Relaxed point defects in GeSi2Te4SeS (I212121)

Each is one defect in a periodic cell, named by the atoms that it adds and removes. Nearby atoms may have rearranged, and its site needn't be the most stable one. Unless it was free, the lattice is the bulk crystal's, which may come from another functional.

One interstitial Ge atom (Ge9S8Se8Si16Te32, charge +2), relaxed in r2SCAN+rVV10:
73
Lattice="0 12.0084 0 11.8277 6.0042 0 2.9569 -3.0021 -15.1691" pbc="T T T"
S 13.317 2.82 -15.154
S 4.514 0.225 -15.142
S 7.324 2.776 -15.147
S 10.346 6.19 -15.148
Ge 11.833 10.506 -14.931
Si 8.862 7.444 -14.154
Si 2.969 7.566 -14.159
Si 3.06 1.388 -14.049
Si 8.77 1.617 -14.043
Te 7.316 -0.045 -12.883
Te 4.512 3.057 -12.894
Te 10.394 3.016 -12.776
Te 7.316 6.047 -12.784
Te 13.264 5.986 -12.792
Te 10.437 8.93 -12.793
Te 4.516 8.962 -12.792
Te 13.222 12.087 -12.798
Ge 2.982 -1.517 -11.359
Ge 2.94 4.443 -11.398
Ge 8.891 10.573 -11.391
Ge 8.84 4.512 -11.346
Te 4.465 0.113 -10.02
Te 7.353 2.899 -9.989
Te 4.419 6.054 -10.018
Te 10.349 6.075 -9.957
Te 13.268 8.893 -10
Te 7.402 8.959 -10.025
Te 10.415 12.121 -10.002
Te 13.302 14.916 -9.986
Si 5.873 4.469 -8.712
Si 11.838 4.487 -8.709
Si 5.928 10.544 -8.735
Si 11.838 10.503 -8.699
Se 7.212 6.003 -7.618
Se 13.202 5.982 -7.592
Se 4.561 9.032 -7.64
Se 10.51 8.993 -7.563
Se 7.281 12.026 -7.586
Se 10.488 14.99 -7.578
Se 4.56 2.98 -7.524
Se 13.162 11.995 -7.529
Si 5.889 7.536 -6.481
Si 5.939 1.492 -6.408
Si 11.851 7.46 -6.441
Si 11.816 13.506 -6.398
Te 4.471 5.948 -5.164
Te 10.336 5.866 -5.236
Te 7.394 9.12 -5.249
Te 1.451 3.045 -5.134
Te 7.387 3.095 -5.109
Te 1.428 9.085 -5.094
Te 4.524 11.918 -5.079
Te 10.36 11.914 -5.098
Ge 8.867 7.5 -3.894
Ge 2.984 1.5 -3.734
Ge 2.953 7.489 -3.744
Ge 8.872 13.512 -3.721
Te 7.303 6.067 -2.429
Te 10.432 8.955 -2.45
Te 4.528 3.035 -2.337
Te 1.399 5.978 -2.333
Te 4.503 8.982 -2.313
Te 1.418 12.038 -2.3
Te 10.401 14.97 -2.157
Te 7.343 12.061 -2.145
Si 8.886 4.7 -1.1
Si 8.855 10.312 -1.104
Si 2.956 10.501 -1.074
Si 2.96 4.502 -1.046
S 10.472 11.471 -0.144
S 7.279 15.548 -0.13
S 1.46 9.318 -0.008
S 4.453 11.685 -0.01

One interstitial Ge atom (Ge9S8Se8Si16Te32, charge +3, atomic moments summing to 0.7 μB), loosely relaxed in r2SCAN+rVV10:
73
Lattice="0 12.0084 0 11.8277 6.0042 0 2.9569 -3.0021 -15.1691" pbc="T T T"
S 4.447 0.262 -15.152
S 4.451 6.319 -15.163
S 7.38 8.748 -15.153
S 13.319 8.689 -15.152
S 13.274 2.722 -15.115
S 10.344 6.333 -15.144
S 10.383 12.288 -15.11
Si 8.833 1.452 -14.175
Si 2.987 7.553 -14.169
Si 2.978 1.48 -14.127
Si 8.851 7.537 -14.126
Te 10.304 3.256 -13.045
Te 13.338 11.756 -13.033
Te 4.531 2.993 -12.853
Te 7.297 6.012 -12.867
Te 7.306 0.071 -12.774
Te 13.229 6.03 -12.815
Te 4.513 8.927 -12.758
Te 10.43 8.982 -12.802
Ge 3.018 -1.433 -11.458
Ge 8.81 10.452 -11.459
Ge 11.828 13.521 -11.472
Ge 3.041 4.42 -11.316
Ge 8.781 4.586 -11.323
Te 4.45 0.092 -9.96
Te 7.357 2.917 -9.983
Te 4.474 6.084 -9.98
Te 10.414 6.094 -10.014
Te 7.376 8.919 -9.972
Te 13.245 8.917 -9.997
Te 10.174 12.025 -9.801
Te 13.484 15.01 -9.792
Si 5.914 4.497 -8.652
Si 5.914 10.504 -8.678
Si 11.739 4.515 -8.608
Si 11.899 10.49 -8.606
Se 7.265 6.011 -7.559
Se 4.574 2.985 -7.546
Se 13.134 5.995 -7.535
Se 4.592 9.007 -7.521
Se 10.49 9.021 -7.536
Se 7.245 11.993 -7.52
Se 13.199 12.054 -7.547
Se 10.45 14.957 -7.54
Si 5.913 1.5 -6.363
Si 5.932 7.495 -6.367
Si 11.811 7.507 -6.349
Si 11.83 13.507 -6.34
Te 1.473 3.08 -5.118
Te 7.391 3.087 -5.109
Te 4.466 5.914 -5.104
Te 10.343 5.919 -5.101
Te 1.469 9.097 -5.099
Te 7.385 9.095 -5.102
Te 4.45 11.908 -5.12
Te 10.373 11.91 -5.09
Ge 2.968 1.493 -3.722
Ge 2.97 7.5 -3.703
Ge 8.856 7.505 -3.691
Ge 8.874 13.51 -3.699
Te 4.524 3.002 -2.322
Te 1.393 6.025 -2.283
Te 7.291 6.012 -2.264
Te 4.522 9.004 -2.287
Te 10.427 8.987 -2.282
Te 1.396 12.027 -2.302
Te 7.309 12.036 -2.278
Te 10.442 15.015 -2.285
Si 2.935 4.472 -1.076
Si 8.867 4.503 -1.054
Si 2.971 10.536 -1.066
Si 8.871 10.513 -1.059
S 4.414 5.686 -0.007

S in place of one Si atom (Ge8S9Se8Si15Te32, charge +2), loosely relaxed in r2SCAN+rVV10:
72
Lattice="0 12.0084 0 11.8277 6.0042 0 2.9569 -3.0021 -15.1691" pbc="T T T"
S 7.352 2.792 -15.156
S 10.388 6.221 -15.153
S 4.479 0.302 -15.075
S 13.298 8.662 -15.077
Si 8.918 7.509 -14.154
Si 8.826 1.533 -14.133
Si 2.949 7.508 -14.122
Si 2.97 1.474 -13.99
Te 7.309 -0.009 -12.887
Te 10.397 3.005 -12.853
Te 7.337 6.057 -12.864
Te 10.479 9.031 -12.941
Te 13.195 12.007 -12.905
Te 4.498 3.022 -12.775
Te 13.246 5.944 -12.783
Te 4.521 8.979 -12.845
Ge 8.932 10.53 -11.511
Ge 2.989 -1.557 -11.38
Ge 2.877 4.52 -11.43
Ge 8.863 4.535 -11.434
Te 4.422 6.093 -10.082
Te 7.429 8.945 -10.126
Te 10.39 12.111 -10.072
Te 7.424 2.945 -9.978
Te 10.365 6.096 -10.018
Te 13.266 8.915 -10.017
Te 13.294 14.902 -9.986
Te 4.412 0.058 -9.94
Si 5.807 4.461 -8.807
Si 11.794 10.503 -8.759
Si 6.06 10.557 -8.809
Si 11.822 4.498 -8.744
Se 7.159 5.99 -7.707
Se 4.717 9.028 -7.698
Se 4.517 2.952 -7.617
Se 10.408 9.03 -7.622
Se 13.199 11.967 -7.632
Se 7.348 12.068 -7.622
Se 13.11 5.996 -7.541
Se 10.529 15.021 -7.53
S 5.939 7.507 -6.561
Si 5.93 1.501 -6.507
Si 11.704 7.488 -6.48
Si 11.933 13.523 -6.476
Te 1.351 3.071 -5.243
Te 10.097 6.027 -5.227
Te 1.741 8.963 -5.238
Te 4.491 11.937 -5.168
Te 10.485 11.937 -5.21
Te 7.342 3.077 -5.145
Te 4.38 5.443 -4.652
Te 7.441 9.561 -4.652
Ge 2.912 1.533 -3.895
Ge 8.913 13.475 -3.878
Ge 2.885 7.336 -3.587
Ge 8.942 7.664 -3.599
Te 4.355 3.46 -2.664
Te 7.472 11.552 -2.65
Te 1.484 0.102 -2.305
Te 7.352 6.117 -2.264
Te 4.467 8.902 -2.263
Te 10.332 14.907 -2.283
Te 1.167 6.155 -2.104
Te 10.664 8.857 -2.13
Si 8.832 4.511 -1.059
Si 2.99 10.515 -1.064
Si 2.793 4.701 -0.94
Si 9.04 10.297 -0.949
S 4.52 11.721 -0.09
S 7.304 15.329 -0.068
S 10.348 5.682 -0.037
S 1.484 9.347 -0.028

S in place of one Si atom (Ge8S9Se8Si15Te32, charge +1, atomic moments summing to 0.6 μB), loosely relaxed in r2SCAN+rVV10:
72
Lattice="0 12.0084 0 11.8277 6.0042 0 2.9569 -3.0021 -15.1691" pbc="T T T"
S 7.389 2.729 -15.133
S 13.309 8.708 -15.127
Si 2.978 1.505 -14.082
Si 8.873 1.454 -14.146
Si 2.963 7.506 -14.125
Si 8.898 7.503 -14.133
Te 7.329 -0.108 -12.936
Te 10.418 2.974 -12.893
Te 7.324 6.019 -12.868
Te 13.258 5.974 -12.855
Te 4.509 3.032 -12.828
Te 4.539 8.973 -12.85
Te 10.454 8.982 -12.846
Te 13.248 12.012 -12.845
Ge 8.837 4.445 -11.463
Ge 2.983 -1.538 -11.435
Ge 2.972 4.541 -11.381
Ge 8.878 10.461 -11.429
Te 7.343 2.735 -10.223
Te 4.407 0.087 -10.011
Te 10.318 6.028 -10.041
Te 7.349 8.91 -10.001
Te 13.284 8.942 -10.018
Te 10.345 12.081 -10.033
Te 13.329 14.926 -9.979
Te 4.571 6.01 -9.945
Si 5.935 4.253 -8.769
Si 5.956 10.578 -8.753
Si 11.811 4.493 -8.738
Si 11.805 10.509 -8.74
Se 4.485 2.818 -7.666
Se 13.119 6.006 -7.567
Se 10.416 9.024 -7.622
Se 7.317 12.033 -7.589
Se 13.189 11.998 -7.617
Se 10.493 15.009 -7.556
Se 4.542 9.274 -7.462
Se 7.279 5.389 -7.407
Si 5.919 1.492 -6.488
Si 11.743 7.517 -6.482
Si 11.87 13.508 -6.463
S 5.883 7.792 -6.423
Te 1.411 3.099 -5.261
Te 7.431 3.116 -5.241
Te 10.214 6.029 -5.168
Te 1.602 9.012 -5.201
Te 10.427 11.928 -5.166
Te 4.51 11.974 -5.064
Te 4.629 5.769 -4.858
Te 7.173 9.374 -4.806
Ge 2.94 1.606 -3.83
Ge 8.884 13.485 -3.807
Ge 2.949 7.407 -3.672
Ge 8.819 7.642 -3.687
Te 4.422 3.532 -2.746
Te 7.406 11.763 -2.494
Te 1.47 0.17 -2.263
Te 4.464 8.946 -2.251
Te 10.531 8.946 -2.27
Te 10.4 14.966 -2.33
Te 7.353 6.089 -2.222
Te 1.249 6.165 -2.196
Si 8.885 4.499 -1.06
Si 2.966 10.546 -1.058
Si 2.864 4.683 -1.029
Si 8.966 10.424 -1.009
S 1.47 9.339 -0.053
S 7.378 15.279 -0.075
S 1.52 3.328 -0.007
S 10.369 5.699 -0.02
S 7.425 9.277 0.001
S 4.481 11.725 -0.038

S in place of one Ge atom (Ge7S9Se8Si16Te32, charge +2), relaxed in r2SCAN+rVV10:
72
Lattice="0 12.0084 0 11.8277 6.0042 0 2.9569 -3.0021 -15.1691" pbc="T T T"
S 7.379 8.726 -15.157
S 7.403 2.705 -15.137
S 4.472 6.32 -15.075
S 13.269 8.696 -15.091
S 10.366 12.304 -15.141
Si 2.99 1.51 -14.128
Si 8.891 1.504 -14.096
Si 2.915 7.5 -14.13
Si 8.874 7.51 -14.137
Te 13.257 5.903 -12.955
Te 4.464 9.118 -12.952
Te 7.335 5.981 -12.893
Te 10.421 9.019 -12.877
Te 7.309 0.02 -12.826
Te 4.526 2.961 -12.795
Te 10.464 3.003 -12.835
Te 13.202 12.065 -12.794
S 2.931 -1.511 -11.594
Ge 2.952 4.51 -11.447
Ge 8.938 4.571 -11.448
Ge 8.812 10.437 -11.443
Te 4.425 6.115 -10.063
Te 13.315 8.905 -10.061
Te 7.426 3.045 -10.001
Te 10.296 6.29 -10.021
Te 7.43 8.733 -10.025
Te 10.312 11.965 -9.99
Te 4.711 -0.009 -9.923
Te 12.944 14.971 -9.854
Si 5.84 10.138 -8.761
Si 5.891 4.577 -8.732
Si 11.864 4.877 -8.738
Si 11.847 10.432 -8.724
Se 6.868 12.195 -8.084
Se 10.848 14.806 -8.04
Se 4.488 3.119 -7.603
Se 13.259 11.89 -7.607
Se 7.232 6.022 -7.528
Se 13.272 6.105 -7.477
Se 4.456 8.898 -7.485
Se 10.504 8.981 -7.529
Si 5.825 1.626 -6.467
Si 11.927 13.36 -6.437
Si 5.865 7.441 -6.339
Si 11.873 7.572 -6.334
Te 7.527 3.073 -5.328
Te 10.273 11.885 -5.28
Te 10.407 5.951 -5.117
Te 1.404 9.033 -5.137
Te 7.327 9.068 -5.123
Te 4.519 11.972 -5.148
Te 1.518 3.105 -5.039
Te 4.404 5.899 -5.036
Ge 8.885 13.49 -3.775
Ge 3.003 1.49 -3.672
Ge 2.925 7.517 -3.663
Ge 8.865 7.509 -3.715
Te 4.554 2.981 -2.255
Te 7.3 5.999 -2.32
Te 4.512 9.037 -2.316
Te 10.437 9.029 -2.329
Te 1.395 11.993 -2.324
Te 7.312 12.039 -2.323
Te 10.429 14.987 -2.334
Te 1.382 6.048 -2.222
Si 8.856 4.481 -1.076
Si 8.87 10.522 -1.07
Si 2.981 4.513 -1.039
Si 2.952 10.517 -1.038
S 10.355 5.694 -0.056
S 1.482 3.302 -0.014
S 7.404 9.309 -0.018

S in place of one Ge atom (Ge7S9Se8Si16Te32, charge +1, atomic moments summing to 0.6 μB), relaxed in r2SCAN+rVV10:
72
Lattice="0 12.0084 0 11.8277 6.0042 0 2.9569 -3.0021 -15.1691" pbc="T T T"
S 7.378 2.697 -15.162
S 10.365 6.303 -15.159
S 7.389 8.714 -15.153
S 13.292 8.7 -15.159
S 4.452 6.32 -15.117
Si 2.963 1.499 -14.136
Si 8.871 1.505 -14.122
Si 2.922 7.508 -14.128
Si 8.88 7.51 -14.112
Te 7.335 -0.026 -12.865
Te 10.413 3.029 -12.865
Te 7.315 6.012 -12.856
Te 13.185 6.024 -12.877
Te 4.52 8.982 -12.851
Te 13.216 12.011 -12.853
Te 4.495 2.983 -12.838
Te 10.445 9.004 -12.849
S 2.95 -1.492 -11.448
Ge 2.948 4.507 -11.438
Ge 8.852 4.503 -11.424
Ge 8.889 10.503 -11.423
Te 4.49 0.062 -10.008
Te 7.385 2.904 -10.016
Te 4.456 6.07 -10.039
Te 10.322 6.109 -10.012
Te 7.409 8.899 -10.018
Te 13.283 8.944 -10.026
Te 10.351 12.101 -10.007
Te 13.25 14.954 -10.022
Si 5.887 4.468 -8.749
Si 11.832 4.58 -8.738
Si 5.911 10.432 -8.733
Si 11.846 10.538 -8.736
Se 7.213 12.013 -7.652
Se 10.54 14.996 -7.655
Se 4.544 2.955 -7.617
Se 7.22 5.964 -7.59
Se 13.194 6.033 -7.588
Se 4.545 8.974 -7.589
Se 10.518 9.036 -7.577
Se 13.2 12.042 -7.609
Si 5.897 1.489 -6.437
Si 5.893 7.473 -6.435
Si 11.845 7.527 -6.426
Si 11.857 13.519 -6.432
Te 7.395 3.071 -5.191
Te 10.382 5.928 -5.168
Te 7.365 9.066 -5.179
Te 10.363 11.937 -5.183
Te 1.478 3.09 -5.13
Te 4.439 5.911 -5.129
Te 1.471 9.095 -5.135
Te 4.462 11.914 -5.137
Ge 8.872 7.501 -3.764
Ge 8.877 13.509 -3.752
Ge 2.967 1.495 -3.733
Ge 2.957 7.506 -3.721
Te 4.507 2.995 -2.303
Te 1.398 6.027 -2.286
Te 7.32 6.017 -2.329
Te 4.519 8.998 -2.3
Te 10.418 9.017 -2.349
Te 1.409 12.014 -2.305
Te 7.316 12.019 -2.329
Te 10.425 15.014 -2.329
Si 8.87 4.513 -1.066
Si 8.865 10.507 -1.073
Si 2.945 4.494 -1.045
Si 2.963 10.509 -1.048
S 1.469 3.274 0.001
S 10.35 5.729 -0.019
S 7.403 15.322 0

Se in place of one Si atom (Ge8S8Se9Si15Te32, charge +2), relaxed in r2SCAN+rVV10:
72
Lattice="0 12.0084 0 11.8277 6.0042 0 2.9569 -3.0021 -15.1691" pbc="T T T"
S 7.355 2.78 -15.155
S 10.39 6.23 -15.161
S 4.473 0.296 -15.083
S 13.303 8.67 -15.086
Si 8.919 7.51 -14.152
Si 8.834 1.527 -14.133
Si 2.948 7.509 -14.118
Si 2.963 1.47 -14.002
Te 7.313 -0.022 -12.901
Te 10.404 3.005 -12.858
Te 7.334 6.061 -12.863
Te 10.484 9.023 -12.932
Te 13.193 12.003 -12.907
Te 4.489 3.013 -12.781
Te 13.24 5.937 -12.8
Te 4.523 8.971 -12.834
Ge 8.933 10.525 -11.511
Ge 2.983 -1.553 -11.39
Ge 2.882 4.525 -11.433
Ge 8.861 4.529 -11.444
Te 4.438 6.08 -10.075
Te 7.415 8.964 -10.113
Te 10.385 12.11 -10.072
Te 4.399 0.087 -9.97
Te 7.424 2.918 -10.01
Te 10.354 6.082 -10.013
Te 13.264 8.92 -10.024
Te 13.293 14.911 -9.987
Si 5.806 4.419 -8.821
Si 11.796 10.507 -8.76
Si 6.052 10.601 -8.822
Si 11.821 4.498 -8.736
Se 7.204 5.875 -7.716
Se 4.662 9.14 -7.718
Se 4.501 2.933 -7.621
Se 10.407 9.035 -7.625
Se 13.204 11.967 -7.633
Se 7.356 12.085 -7.624
Se 13.112 6 -7.539
Se 10.525 15.02 -7.524
Si 5.925 1.5 -6.506
Se 5.928 7.504 -6.46
Si 11.704 7.495 -6.484
Si 11.933 13.519 -6.48
Te 1.357 3.069 -5.24
Te 10.103 6.033 -5.223
Te 1.737 8.957 -5.233
Te 4.489 11.941 -5.157
Te 10.478 11.945 -5.207
Te 7.347 3.065 -5.143
Te 4.414 5.449 -4.655
Te 7.408 9.559 -4.66
Ge 2.909 1.53 -3.88
Ge 8.918 13.48 -3.859
Ge 2.903 7.34 -3.587
Ge 8.929 7.67 -3.606
Te 4.36 3.427 -2.639
Te 7.466 11.582 -2.63
Te 1.474 0.095 -2.3
Te 7.359 6.121 -2.252
Te 4.479 8.906 -2.252
Te 10.352 14.923 -2.289
Te 10.653 8.873 -2.151
Te 1.182 6.144 -2.119
Si 8.844 4.514 -1.058
Si 2.986 10.514 -1.06
Si 9.034 10.315 -0.96
Si 2.801 4.686 -0.946
S 4.515 11.719 -0.085
S 7.319 15.329 -0.067
S 10.354 5.689 -0.034
S 1.482 9.346 -0.02

Se in place of one Si atom (Ge8S8Se9Si15Te32, charge +1, atomic moments summing to 0.6 μB), relaxed in r2SCAN+rVV10:
72
Lattice="0 12.0084 0 11.8277 6.0042 0 2.9569 -3.0021 -15.1691" pbc="T T T"
S 4.46 0.328 -15.12
S 7.381 2.74 -15.127
S 10.369 6.255 -15.149
S 13.276 8.701 -15.135
Si 2.95 1.516 -14.063
Si 8.861 1.473 -14.129
Si 2.962 7.512 -14.12
Si 8.891 7.51 -14.136
Te 7.319 -0.076 -12.91
Te 10.417 2.976 -12.869
Te 7.314 6.038 -12.865
Te 10.447 8.994 -12.861
Te 13.221 12.033 -12.856
Te 4.486 3.067 -12.843
Te 13.24 5.977 -12.845
Te 4.527 8.992 -12.849
Ge 8.857 4.494 -11.469
Ge 2.985 -1.509 -11.427
Ge 2.932 4.557 -11.396
Ge 8.876 10.472 -11.439
Te 4.432 0.167 -10.09
Te 7.378 2.836 -10.138
Te 4.505 6.049 -9.974
Te 10.35 6.055 -10.041
Te 13.294 8.931 -10.017
Te 7.334 8.971 -9.988
Te 10.353 12.084 -10.046
Te 13.306 14.939 -10.017
Si 5.911 4.358 -8.774
Si 11.805 10.502 -8.752
Si 5.934 10.651 -8.769
Si 11.821 4.496 -8.74
Se 4.524 2.914 -7.611
Se 7.366 5.616 -7.594
Se 13.133 6.005 -7.568
Se 10.434 9.015 -7.614
Se 4.48 9.371 -7.603
Se 13.185 11.986 -7.621
Se 7.324 12.087 -7.602
Se 10.504 15.002 -7.567
Si 5.923 1.5 -6.46
Se 5.923 7.519 -6.545
Si 11.764 7.509 -6.465
Si 11.886 13.512 -6.464
Te 1.413 3.096 -5.213
Te 10.237 6.005 -5.167
Te 1.614 9.006 -5.186
Te 10.434 11.925 -5.184
Te 7.386 3.061 -5.126
Te 4.466 11.951 -5.116
Te 4.596 5.692 -4.822
Te 7.247 9.311 -4.827
Ge 2.943 1.566 -3.81
Ge 8.896 13.455 -3.791
Ge 2.96 7.395 -3.667
Ge 8.87 7.61 -3.66
Te 4.416 3.385 -2.606
Te 7.408 11.652 -2.589
Te 1.456 0.111 -2.284
Te 4.476 8.942 -2.251
Te 10.39 14.926 -2.284
Te 1.273 6.11 -2.212
Te 7.351 6.075 -2.234
Te 10.558 8.92 -2.226
Si 2.971 10.533 -1.056
Si 8.866 4.486 -1.049
Si 2.869 4.643 -0.993
Si 8.957 10.381 -1.002
S 4.492 11.731 -0.06
S 7.36 15.281 -0.051
S 10.361 5.686 -0.029
S 1.481 9.338 -0.026

Se in place of one Ge atom (Ge7S8Se9Si16Te32, charge +2), relaxed in r2SCAN+rVV10:
72
Lattice="0 12.0084 0 11.8277 6.0042 0 2.9569 -3.0021 -15.1691" pbc="T T T"
S 7.377 2.702 -15.159
S 4.452 6.3 -15.153
S 10.35 12.303 -15.153
S 13.266 8.677 -15.122
Si 2.929 7.495 -14.171
Si 3.004 1.518 -14.15
Si 8.868 1.508 -14.121
Si 8.868 7.49 -14.137
Te 4.571 8.994 -12.969
Te 7.334 -0.017 -12.851
Te 10.424 3.026 -12.872
Te 7.309 6.005 -12.857
Te 13.216 6.054 -12.878
Te 10.43 8.995 -12.872
Te 4.517 3.015 -12.848
Te 13.222 12.075 -12.811
Se 2.984 -1.515 -11.426
Ge 2.942 4.51 -11.436
Ge 8.875 4.515 -11.437
Ge 8.878 10.488 -11.428
Te 7.396 2.911 -10.051
Te 7.308 8.94 -10.055
Te 4.434 6.073 -10.023
Te 10.308 6.155 -10.019
Te 13.291 8.938 -10.016
Te 10.361 12.087 -10.031
Te 4.414 0.178 -9.854
Te 13.14 14.948 -9.926
Si 5.906 4.476 -8.779
Si 11.785 4.65 -8.691
Si 5.927 10.503 -8.683
Si 11.835 10.522 -8.727
Se 4.599 2.857 -7.691
Se 10.533 14.955 -7.713
Se 7.233 5.942 -7.583
Se 4.564 9 -7.586
Se 10.476 9.047 -7.575
Se 7.314 11.984 -7.593
Se 13.185 12.023 -7.593
Se 13.165 6.056 -7.534
Si 5.965 1.458 -6.426
Si 5.901 7.471 -6.446
Si 11.817 7.572 -6.401
Si 11.857 13.516 -6.417
Te 7.438 3.08 -5.199
Te 4.45 5.893 -5.156
Te 7.362 9.053 -5.168
Te 10.352 11.943 -5.176
Te 1.502 3.114 -5.147
Te 10.39 5.949 -5.142
Te 1.473 9.093 -5.131
Te 4.494 11.918 -5.126
Ge 2.972 1.503 -3.749
Ge 2.953 7.475 -3.743
Ge 8.85 7.488 -3.74
Ge 8.881 13.505 -3.717
Te 4.526 2.98 -2.308
Te 1.393 6.02 -2.286
Te 7.296 5.989 -2.328
Te 4.52 8.974 -2.333
Te 10.421 8.993 -2.339
Te 1.405 12.017 -2.337
Te 7.303 12.006 -2.326
Te 10.426 15.005 -2.296
Si 2.967 4.495 -1.064
Si 8.851 4.503 -1.056
Si 2.957 10.49 -1.1
Si 8.859 10.486 -1.082
S 1.484 3.28 -0.012
S 10.344 5.722 -0.03
S 7.396 9.285 -0.008
S 4.417 11.691 -0.016

Se in place of one Ge atom (Ge7S8Se9Si16Te32, charge +1, atomic moments summing to 0.6 μB), relaxed in r2SCAN+rVV10:
72
Lattice="0 12.0084 0 11.8277 6.0042 0 2.9569 -3.0021 -15.1691" pbc="T T T"
S 4.418 0.29 -15.167
S 7.376 2.702 -15.162
S 10.352 12.308 -15.156
Si 2.957 7.483 -14.163
Si 2.96 1.533 -14.146
Si 8.867 1.508 -14.121
Si 8.872 7.502 -14.131
Te 4.596 8.947 -12.953
Te 7.331 -0.016 -12.858
Te 4.502 3.01 -12.852
Te 10.418 3.037 -12.881
Te 7.311 6.02 -12.85
Te 13.165 6.081 -12.894
Te 10.43 9.009 -12.873
Te 13.233 12.044 -12.835
Se 2.977 -1.496 -11.425
Ge 2.95 4.512 -11.434
Ge 8.868 4.515 -11.438
Ge 8.887 10.503 -11.435
Te 7.387 2.914 -10.056
Te 7.334 8.953 -10.052
Te 4.445 6.069 -10.009
Te 10.338 6.11 -10.017
Te 13.287 8.946 -10.02
Te 10.359 12.094 -10.027
Te 13.207 14.896 -9.952
Te 4.446 0.194 -9.847
Si 5.917 4.475 -8.762
Si 11.794 4.552 -8.709
Si 5.937 10.522 -8.694
Si 11.829 10.525 -8.734
Se 4.6 2.894 -7.655
Se 7.241 5.96 -7.587
Se 13.15 6.012 -7.555
Se 4.58 9.005 -7.588
Se 10.489 9.031 -7.58
Se 7.304 11.988 -7.553
Se 13.168 12.038 -7.6
Se 10.487 14.99 -7.611
Si 5.961 1.477 -6.41
Si 5.91 7.483 -6.445
Si 11.818 7.533 -6.415
Si 11.831 13.521 -6.417
Te 1.486 3.094 -5.155
Te 7.401 3.092 -5.156
Te 4.452 5.902 -5.162
Te 7.375 9.058 -5.162
Te 10.378 5.929 -5.142
Te 1.472 9.092 -5.144
Te 4.475 11.921 -5.141
Te 10.374 11.928 -5.147
Ge 2.953 7.482 -3.752
Ge 2.968 1.501 -3.75
Ge 8.862 7.491 -3.738
Ge 8.872 13.504 -3.736
Te 4.504 2.993 -2.306
Te 1.399 6.002 -2.313
Te 7.312 6.003 -2.31
Te 4.519 8.982 -2.344
Te 10.418 9.002 -2.334
Te 1.413 12.004 -2.339
Te 7.302 12.004 -2.338
Te 10.417 15.002 -2.314
Si 8.866 4.502 -1.051
Si 2.962 10.484 -1.09
Si 8.86 10.505 -1.079
Si 2.948 4.496 -1.048
S 10.357 5.713 -0.019
S 1.484 9.279 -0.032
S 7.396 9.297 -0.007
S 4.426 11.694 -0.019
S 10.321 11.721 -0.011

Te in place of one Si atom (Ge8S8Se8Si15Te33, charge +2), loosely relaxed in r2SCAN+rVV10:
72
Lattice="0 12.0084 0 11.8277 6.0042 0 2.9569 -3.0021 -15.1691" pbc="T T T"
S 7.358 2.767 -15.161
S 4.434 6.333 -15.167
S 4.453 0.288 -15.057
S 13.306 8.688 -15.079
Si 8.855 1.519 -14.155
Si 2.95 7.509 -14.101
Si 8.911 7.513 -14.147
Si 2.949 1.477 -13.992
Te 7.33 -0.03 -12.93
Te 10.419 3.013 -12.893
Te 7.335 6.053 -12.86
Te 10.489 9.015 -12.925
Te 13.18 12.019 -12.887
Te 4.492 3.032 -12.804
Te 13.211 5.94 -12.811
Te 4.523 8.974 -12.819
Ge 8.868 4.507 -11.462
Ge 8.933 10.522 -11.516
Ge 2.973 -1.531 -11.403
Ge 2.881 4.526 -11.44
Te 7.434 2.846 -10.08
Te 4.466 6.049 -10.075
Te 7.393 8.99 -10.11
Te 10.385 12.107 -10.076
Te 4.391 0.152 -10.036
Te 10.351 6.069 -10.021
Te 13.263 8.922 -10.032
Te 13.291 14.924 -9.994
Si 5.844 4.356 -8.867
Si 6.023 10.662 -8.868
Si 11.795 10.503 -8.766
Si 11.817 4.496 -8.729
Se 7.292 5.767 -7.788
Se 4.58 9.252 -7.792
Se 4.516 2.936 -7.621
Se 10.404 9.036 -7.629
Se 13.207 11.958 -7.639
Se 7.343 12.09 -7.626
Se 13.105 5.999 -7.531
Se 10.533 15.013 -7.511
Si 5.923 1.5 -6.491
Si 11.705 7.505 -6.482
Si 11.94 13.504 -6.475
Te 5.919 7.497 -6.408
Te 1.366 3.064 -5.224
Te 10.105 6.048 -5.211
Te 1.745 8.94 -5.222
Te 10.473 11.941 -5.197
Te 7.351 3.066 -5.131
Te 4.477 11.945 -5.147
Te 4.427 5.407 -4.622
Te 7.391 9.59 -4.64
Ge 2.891 1.509 -3.85
Ge 8.937 13.498 -3.843
Ge 2.912 7.319 -3.577
Ge 8.921 7.688 -3.602
Te 4.351 3.342 -2.561
Te 7.465 11.675 -2.564
Te 1.436 0.064 -2.3
Te 10.399 14.959 -2.313
Te 7.367 6.127 -2.242
Te 4.463 8.896 -2.229
Te 10.638 8.903 -2.154
Te 1.198 6.126 -2.109
Si 8.873 4.521 -1.07
Si 9.023 10.353 -0.958
Si 2.967 10.508 -1.049
Si 2.801 4.653 -0.927
S 4.497 11.714 -0.078
S 7.346 15.328 -0.09
S 10.368 5.695 -0.026
S 7.428 9.25 -0.001
